Relaxed structures: Al0.1875Ga0.8125N/In0.3125Al0.1875Ga0.5N on GaN(10−10)

Each layer is strained to the substrate's lattice, and an alloy is one quasirandom cell.

A superlattice of the two layers (Al12Ga42In10N64), relaxed in r2SCAN:
128
Lattice="10.362 0 0 0 6.364 0 0 0 22.5318" pbc="T T T"
N 0.73 1.577 0.873
Ga 3.811 1.587 0.883
Ga 9.124 1.582 0.856
N 0.712 4.781 0.935
Ga 3.821 4.773 0.897
Ga 9.118 4.78 0.882
N 5.756 1.575 1.034
N 5.763 4.786 1.043
Al 1.282 0.005 1.802
N 8.421 0.005 1.776
Al 1.293 3.173 1.783
N 3.185 3.178 1.843
N 8.414 3.175 1.754
N 3.164 6.363 1.805
Ga 6.457 0.001 1.895
Ga 6.442 3.178 1.871
N 0.656 0.003 3.587
Ga 9.06 0.001 3.621
N 0.651 3.179 3.571
Al 3.85 3.181 3.63
Ga 9.059 3.181 3.606
Ga 3.855 6.363 3.633
N 5.755 3.182 3.682
N 5.808 6.363 3.7
Ga 1.286 1.594 4.533
N 3.241 1.626 4.526
N 8.408 1.595 4.522
N 3.24 4.737 4.528
Ga 1.283 4.77 4.53
N 8.412 4.769 4.533
Ga 6.441 1.597 4.576
Ga 6.443 4.766 4.579
Ga 9.068 1.589 6.35
N 0.677 1.587 6.399
Ga 3.835 1.589 6.389
N 5.792 1.587 6.393
N 0.676 4.781 6.402
Ga 3.836 4.776 6.392
N 5.796 4.778 6.401
Ga 9.064 4.778 6.374
Al 1.274 0.004 7.287
N 3.179 0.002 7.345
Ga 6.438 0.005 7.307
N 8.401 0.016 7.272
Al 1.263 3.182 7.261
N 3.156 3.181 7.291
Ga 6.452 3.178 7.272
N 8.41 3.17 7.256
N 0.653 3.186 9.04
N 0.654 0.007 9.083
Al 3.843 0.009 9.135
N 5.742 0.016 9.128
Ga 9.057 0.022 9.106
Ga 3.847 3.172 9.118
N 5.791 3.167 9.071
Ga 9.056 3.168 9.089
N 8.349 4.775 9.897
Ga 1.272 1.618 10.025
Ga 6.444 1.611 10.014
Ga 1.32 4.759 9.991
N 3.274 4.805 10.036
Ga 6.405 4.756 9.977
N 3.231 1.558 10.056
N 8.41 1.598 10.085
N 0.602 1.72 11.845
N 5.817 1.739 11.819
N 5.846 4.623 11.816
N 0.762 4.673 11.821
Ga 3.89 1.62 11.91
Ga 3.892 4.734 11.908
In 9.026 4.72 11.893
Ga 9.036 1.637 11.966
In 6.429 0.01 12.83
Al 6.435 3.169 12.83
In 1.302 0.025 12.886
Ga 1.306 3.186 12.889
N 3.229 3.172 12.895
N 3.426 6.361 12.886
N 8.566 0.083 12.999
N 8.324 3.098 13.062
N 5.718 3.198 14.544
Ga 9.164 0.002 14.835
N 0.681 3.226 14.79
Ga 3.815 3.193 14.768
Al 9.14 3.178 14.789
Ga 3.811 6.344 14.819
N 5.693 6.34 14.758
N 0.731 6.339 14.926
In 6.45 1.62 15.724
N 8.57 1.636 15.661
In 6.507 4.737 15.748
Ga 1.332 1.608 15.774
N 3.28 1.604 15.788
N 8.63 4.723 15.788
Al 1.279 4.771 15.788
N 3.178 4.75 15.798
N 0.8 1.513 17.621
N 0.672 4.877 17.584
N 5.837 1.459 17.73
In 9.066 1.55 17.704
Ga 3.888 1.555 17.686
Ga 3.874 4.792 17.665
Ga 9.108 4.804 17.715
N 5.793 4.9 17.707
Ga 1.328 6.359 18.65
In 1.321 3.214 18.714
N 3.439 3.179 18.67
In 6.442 3.2 18.734
N 3.244 6.348 18.661
Al 6.446 6.339 18.666
N 8.587 3.289 18.789
N 8.349 6.25 18.816
N 5.741 6.359 20.378
N 0.678 0.036 20.546
Ga 3.828 6.363 20.531
Ga 3.813 3.173 20.603
Ga 9.167 3.199 20.636
Al 9.144 6.344 20.554
N 5.702 3.176 20.663
N 0.729 3.155 20.754
N 8.624 1.536 21.496
N 3.181 1.564 21.536
N 3.239 4.791 21.543
N 8.627 4.827 21.541
In 6.5 1.532 21.594
Al 1.286 1.559 21.564
Ga 1.293 4.812 21.581
In 6.498 4.821 21.6
